Relaxed surfaces of NaAg3Ga2 (P6/mmm)

Miller indices refer to the conventional cell with roughly a = 5.6 Å, c = 4.3 Å. A slab's termination, or an adsorbate's site, needn't be the most stable one. Unless it was free, the lattice is the bulk crystal's, which may come from another functional.

A (10-10) slab (9 Ag, 6 Ga and 3 Na atoms), relaxed in r2SCAN with the first 6 atoms held:
18
Lattice="4.2786 0 0 0 5.6337 0 0 0 27.8306" pbc="T T F"
Ag 2.139 0 12.289
Na 0 2.817 12.289
Ga 0 0 13.915
Ag 2.139 1.408 14.728
Ag 2.139 4.225 14.728
Ga 0 2.817 15.542
Ag 2.139 2.817 7.425
Na 0 0 7.482
Ga 0 2.817 8.968
Ag 2.139 1.407 9.862
Ag 2.139 4.227 9.862
Ga 0 0 10.654
Na 0 0 17.052
Ag 2.139 2.817 17.199
Ga 0 2.817 18.889
Ag 2.139 1.386 19.655
Ag 2.139 4.247 19.655
Ga 0 0 20.129

A (10-10) slab (18 Ag, 12 Ga and 6 Na atoms), relaxed in r2SCAN with the first 16 atoms held:
36
Lattice="4.2786 0 0 0 11.2675 0 0 0 29.4569" pbc="T T F"
Ag 2.139 0 12.289
Na 0 2.817 12.289
Ag 2.139 5.634 12.289
Na 0 8.451 12.289
Ga 0 0 13.915
Ga 0 5.634 13.915
Ag 2.139 1.408 14.728
Ag 2.139 4.225 14.728
Ag 2.139 7.042 14.728
Ag 2.139 9.859 14.728
Ga 0 2.817 15.542
Ga 0 8.451 15.542
Na 0 0 17.168
Ag 2.139 2.817 17.168
Na 0 5.634 17.168
Ag 2.139 8.451 17.168
Ag 2.139 2.698 7.438
Na 0 0.164 7.583
Ga 0 2.957 8.963
Ga 0 8.501 9.21
Ag 2.139 9.902 9.716
Ag 2.139 4.278 9.85
Ag 2.139 7.129 9.842
Ag 2.139 1.461 9.914
Ga 0 5.68 10.563
Ga 0 0.018 10.69
Ga 0 2.831 18.766
Ga 0 8.504 18.906
Ag 2.139 4.287 19.53
Ag 2.139 7.102 19.611
Ag 2.139 9.949 19.62
Ag 2.139 1.455 19.741
Ga 0 0.057 20.244
Ga 0 5.769 20.485
Na 0 2.979 21.873
Ag 2.139 5.514 22.014

A (11-21) slab (30 Ag, 20 Ga and 10 Na atoms), relaxed in r2SCAN:
60
Lattice="7.0743 0 0 -0.6889 14.1318 0 0 0 26.5838" pbc="T T F"
Ag -0.56 13.982 7.957
Na 4.002 9.189 8.303
Na 4.83 2.48 8.395
Ag 0.853 2.533 8.466
Ga -0.217 5.02 8.533
Ga 1.738 6.957 8.462
Ga 6.052 11.509 8.545
Ag 3.943 13.105 8.474
Ag 4.417 5.984 8.593
Ga 2.487 0.462 8.67
Ag 0.608 9.314 8.662
Ag 1.484 12.005 9.473
Ag 2.165 4.682 9.801
Ga 4.066 11.538 10.7
Ga 2.321 2.221 10.775
Ga 4.566 4.732 10.936
Ag 3.118 7.098 10.868
Ga 2.005 9.553 10.945
Ag -0.097 3.499 10.953
Na -0.26 7.073 10.976
Ag -0.447 10.6 10.978
Ag 2.943 13.932 11.026
Na 6.363 14.037 11.01
Ag 4.664 2.285 12.091
Ag 4.381 9.307 12.131
Ag 2.358 1.102 13.238
Ga 4.502 6.905 13.22
Ga -0.285 9.3 13.239
Na 2.243 4.601 13.292
Ag 5.78 4.601 13.292
Ag 2.128 8.101 13.346
Na 1.899 11.667 13.292
Ag 5.436 11.667 13.292
Ga 4.083 14.034 13.345
Ga -0.015 2.298 13.364
Ag -0.177 6.917 14.493
Ag -0.584 14.028 14.453
Na 4.746 2.129 15.608
Ga -0.08 4.47 15.648
Ag 4.583 5.703 15.631
Na 4.509 9.298 15.573
Ag 0.855 9.402 15.557
Ag 4.245 12.734 15.605
Ga 1.793 13.781 15.639
Ag 1.369 2.104 15.716
Ga 2.165 6.982 15.809
Ga -0.268 11.797 15.884
Ag 2.321 4.521 16.783
Ag 2.314 11.329 17.111
Ga 2 8.74 17.914
Ag 3.189 14.021 17.922
Ag 0.07 3.219 17.991
Ga 4.82 11.825 18.038
Ga 2.749 2.245 18.122
Ga 4.704 4.182 18.051
Ag 3.634 6.669 18.117
Ag -0.145 10.229 18.11
Na 6.731 6.722 18.188
Na 0.485 0.014 18.28
Ag 4.357 9.352 18.626

A (20-21) slab (30 Ag, 20 Ga and 10 Na atoms), relaxed in r2SCAN:
60
Lattice="10.2452 0 0 -3.0979 10.8332 0 0 0 25.4161" pbc="T T F"
Na 0.045 0.12 7.509
Ga 1.937 9.306 8.317
Ag 0.989 3.143 8.376
Ga 3.502 3.834 8.404
Ag 4.44 8.518 8.45
Ag -0.612 8.751 8.355
Ag 5.99 3.068 8.476
Ag 6.929 0.51 8.591
Ag 5.27 5.92 8.555
Ga 8.615 2.639 8.728
Ga 7.035 8.008 8.765
Na 1.916 6.349 9.149
Na 3.654 0.955 9.464
Ga 7.343 4.844 10.001
Ga 5.706 10.165 10.215
Ag -1.409 6.938 10.43
Ag 0.096 1.507 10.488
Ag -0.403 4.257 10.599
Ag -1.952 9.672 10.634
Ag 3.183 9.641 10.722
Ga 2.158 3.492 10.78
Ag 4.879 4.263 10.781
Ga 0.599 8.816 10.802
Na 7.208 1.97 11.687
Na 5.656 7.312 11.716
Ga 0.478 6.157 12.121
Ga 1.991 0.714 12.223
Ag 3.79 2.553 12.664
Ag 3.037 5.263 12.708
Ag 8.16 5.263 12.708
Ag 1.488 10.68 12.708
Ag 6.611 10.68 12.708
Ag 2.284 7.973 12.752
Ga 4.083 9.812 13.193
Ga 5.596 4.37 13.295
Na 0.418 3.215 13.7
Na -1.134 8.557 13.729
Ga 5.475 1.711 14.614
Ag 1.195 6.263 14.635
Ga 3.916 7.035 14.636
Ag 2.891 0.885 14.694
Ag 8.026 0.854 14.782
Ag 6.477 6.269 14.817
Ag 5.978 9.019 14.928
Ag 7.483 3.588 14.986
Ga 0.368 0.361 15.201
Ga -1.269 5.682 15.415
Na 2.42 9.571 15.952
Na 4.158 4.178 16.268
Ga 9.285 2.518 16.651
Ga 7.704 7.887 16.688
Ag -0.855 10.016 16.825
Ag 0.804 4.607 16.861
Ag 0.084 7.458 16.94
Ag 1.634 2.009 16.967
Ga 2.572 6.692 17.012
Ag 5.085 7.383 17.04
Ga 4.137 1.22 17.099
Ag 6.686 1.775 17.061
Na 6.029 10.406 17.907

A (30-31) slab (42 Ag, 28 Ga and 14 Na atoms), relaxed in r2SCAN:
84
Lattice="5.6337 0 0 0 27.4635 0 0 0 25.4614" pbc="T T F"
Ag 2.817 25.319 7.546
Na 2.817 14.02 8.111
Na 0 27.361 8.137
Ag 1.371 6.618 8.212
Ag 4.263 6.618 8.212
Ag 1.447 20.46 8.22
Ag 4.186 20.46 8.22
Ga 2.817 22.736 8.222
Ga 2.817 4.394 8.35
Ga 0 18.19 8.332
Ga 0 8.842 8.449
Ag 2.817 1.861 8.756
Ag 0 15.674 8.751
Ga 0 13.143 9.479
Na 0 3.973 9.582
Ga 2.817 8.599 9.644
Ag 1.369 10.828 9.566
Ag 4.264 10.828 9.566
Na 2.817 17.818 9.656
Ga 2.817 26.856 9.679
Ga 0 22.301 9.774
Ag 1.426 24.486 9.824
Ag 4.207 24.486 9.824
Ag 2.817 6.129 10.541
Ag 0 19.823 10.526
Ga 2.817 12.611 10.911
Ga 2.817 3.47 11.002
Ag 1.404 14.906 11.095
Ag 4.23 14.906 11.095
Ga 0 17.195 11.059
Ga 0 26.35 11.11
Ag 1.41 1.171 11.16
Ag 4.224 1.171 11.16
Na 2.817 21.737 11.324
Na 0 8.003 11.429
Ag 2.817 10.123 11.988
Ag 0 23.884 12.18
Ga 0 2.818 12.649
Ag 1.408 5.132 12.731
Ag 4.225 5.132 12.731
Na 0 12.012 12.651
Ga 2.817 16.544 12.667
Ag 1.408 18.864 12.731
Ag 4.225 18.864 12.731
Ga 2.817 7.447 12.813
Ga 0 21.184 12.794
Na 2.817 25.716 12.81
Ag 2.817 13.844 13.281
Ag 0 0.141 13.474
Na 2.817 2.262 14.032
Na 0 15.991 14.138
Ag 1.407 9.093 14.302
Ag 4.226 9.093 14.302
Ga 2.817 11.379 14.352
Ga 2.817 20.533 14.402
Ag 1.413 22.822 14.367
Ag 4.221 22.822 14.367
Ga 0 6.795 14.459
Ga 0 25.117 14.55
Ag 0 4.136 14.92
Ag 2.817 17.905 14.935
Ag 1.391 13.243 15.637
Ag 4.243 13.243 15.637
Ga 2.817 15.427 15.687
Ga 0 1.666 15.817
Ga 0 10.873 15.783
Na 0 19.91 15.805
Na 2.817 6.292 15.879
Ag 1.447 26.9 15.896
Ag 4.186 26.9 15.896
Ga 2.817 24.585 15.983
Ag 0 8.404 16.706
Ag 2.817 22.054 16.711
Ga 2.817 1.423 17.013
Ga 0 5.871 17.112
Ga 2.817 19.538 17.129
Ag 1.446 3.647 17.249
Ag 4.188 3.647 17.249
Ga 0 14.992 17.24
Ag 1.37 17.269 17.242
Ag 4.264 17.269 17.242
Na 2.817 10.367 17.324
Na 0 23.708 17.35
Ag 0 12.409 17.915

A (21-31) slab (21 Ag, 14 Ga and 7 Na atoms), relaxed in r2SCAN with the first 14 atoms held:
42
Lattice="7.0743 0 0 2.9322 9.8167 0 0 0 26.1099" pbc="T T F"
Ga 5.175 7.53 11.361
Ag 2.76 6.387 11.644
Ga 7.419 5.243 11.926
Na 2.588 2.957 12.49
Ag 6.125 2.957 12.49
Ag 7.591 7.865 12.49
Ga 4.831 0.67 13.055
Ag 5.348 9.343 13.337
Ga 2.932 8.2 13.619
Ag 7.247 1.005 14.184
Na 5.175 5.913 14.184
Ag 8.713 5.913 14.184
Ga 7.419 3.627 14.748
Ag 5.003 2.483 15.031
Na 4.748 4.234 7.277
Ag 1.222 3.892 7.507
Ga 6.635 1.917 7.889
Ag 3.069 9.229 7.9
Ag 4.595 0.297 8.207
Ga 5.397 8.707 8.774
Ag 2.127 1.596 8.937
Ag 3.762 6.719 8.973
Na 7.772 6.856 8.99
Ga 2.692 4.377 9.624
Ga 4.726 2.395 9.981
Ag 7.305 3.403 10.055
Ag 3.598 0.113 10.845
Ag 5.022 4.935 10.81
Na 7.07 0.098 10.851
Ga 2.577 1.282 15.367
Na 7.736 8.841 15.635
Ag 4.19 8.788 15.844
Ag 2.737 3.908 15.912
Ga 2.946 6.474 16.582
Ag 7.582 5.461 16.793
Ga 5.183 4.281 17.077
Ag 5.413 6.895 17.545
Ag 3.99 1.899 17.587
Na 7.346 1.892 17.655
Ga 5.6 9.544 18.098
Ga 7.74 7.862 18.412
Ag 3.137 8.491 18.396
